Relaxed surfaces of PtMo2C8W6Ta8N7 (P-6m2)

Miller indices refer to the conventional cell with roughly a = 2.9 Å, c = 47.1 Å. A slab's termination, or an adsorbate's site, needn't be the most stable one. Unless it was free, the lattice is the bulk crystal's, which may come from another functional.

A (0001) slab (8 C, 2 Mo, 7 N, 1 Pt, 8 Ta and 6 W atoms), relaxed in PBEsol with the first 25 atoms held:
32
Lattice="2.9119 0 0 -1.456 2.5218 0 0 0 59.7977" pbc="T T F"
W 0 0 13.064
C 0 1.681 14.457
W 0 0 15.888
C 0 1.681 17.261
Ta 0 0 18.73
N 0 1.681 20.204
Ta 0 0 21.617
N 0 1.681 23.063
Ta 0 0 24.493
N 0 1.681 25.935
Ta 0 0 27.37
N 0 1.681 28.808
Ta 0 0 30.246
N 0 1.681 31.681
Ta 0 0 33.122
N 0 1.681 34.553
Ta 0 0 35.998
N 0 1.681 37.412
Ta 0 0 38.885
C 0 1.681 40.354
W 0 0 41.728
C 0 1.681 43.159
W 0 0 44.551
C 0 1.681 45.98
W 0 0 47.379
Mo 0 0 7.474
C 0 1.681 8.798
W 0 0 10.236
C 0 1.681 11.634
C 0 1.681 48.805
Mo 0 0 50.171
Pt 0 1.681 52.248
